Relaxed surfaces of SrNi2Ge (Pmmn)

Miller indices refer to the conventional cell with roughly a = 4.1 Å, b = 6.6 Å, c = 5.7 Å. A slab's termination, or an adsorbate's site, needn't be the most stable one. Unless it was free, the lattice is the bulk crystal's, which may come from another functional.

A (001) slab (6 Ge, 12 Ni and 6 Sr atoms), relaxed in r2SCAN:
24
Lattice="4.0929 0 0 0 6.5967 0 0 0 30.9833" pbc="T T F"
Sr 1.023 4.948 7.848
Ge 1.023 1.649 9.188
Ni 3.07 0.415 9.262
Ni 3.07 2.883 9.262
Ni 1.023 3.712 10.423
Ni 1.023 6.183 10.423
Ge 3.07 4.948 10.492
Sr 3.07 1.649 11.969
Sr 1.023 4.948 13.348
Ni 3.07 0.423 14.926
Ge 1.023 1.649 14.867
Ni 3.07 2.875 14.926
Ni 1.023 3.722 16.057
Ge 3.07 4.948 16.116
Ni 1.023 6.173 16.057
Sr 3.07 1.649 17.635
Sr 1.023 4.948 19.014
Ge 1.023 1.649 20.491
Ni 3.07 0.414 20.56
Ni 3.07 2.884 20.56
Ni 1.023 3.713 21.721
Ni 1.023 6.182 21.721
Ge 3.07 4.948 21.795
Sr 3.07 1.649 23.136
